Relaxed structures from a DFT study of a free-standing (111) film of 2 cation layers cut from non-polar orthorhombic (Pbcn) HfO2; indexed on a 4.9 × 5.7 × 5.2 Å cell, bare

They can include metastable forms, forms that only their symmetry keeps from distorting, and reference structures, such as a clean host or a free molecule. Many lattices were held, and may come from another functional. Learned potentials proposed many of the starting structures, and made any amorphous part.

A film (8 Hf and 16 O atoms), relaxed in r2SCAN+rVV10:
24
Lattice="7.1478 0 0 -3.3584 6.7313 0 0 0 19.3" pbc="T T F"
O 5.961 1.666 6.985
O 1.668 1.464 7.209
O 0.517 6.123 7.336
O 3.76 5.683 7.847
Hf 0.239 2.654 7.896
Hf -1.349 6.378 7.923
O -1.249 4.183 8.133
Hf 5.435 0.197 8.205
Hf 3.999 3.664 8.558
O 1.868 3.783 8.855
O 4.131 1.733 9.091
O -0.16 1.466 9.415
O -1.135 6.554 9.885
O 1.722 6.287 10.209
O 3.985 4.237 10.443
Hf 1.854 4.356 10.741
Hf 3.777 1.091 11.095
O -0.046 3.836 11.166
Hf 0.054 1.642 11.376
Hf -1.534 5.365 11.404
O 2.093 2.336 11.452
O 5.335 1.897 11.963
O -2.963 6.555 12.091
O -0.108 6.353 12.315
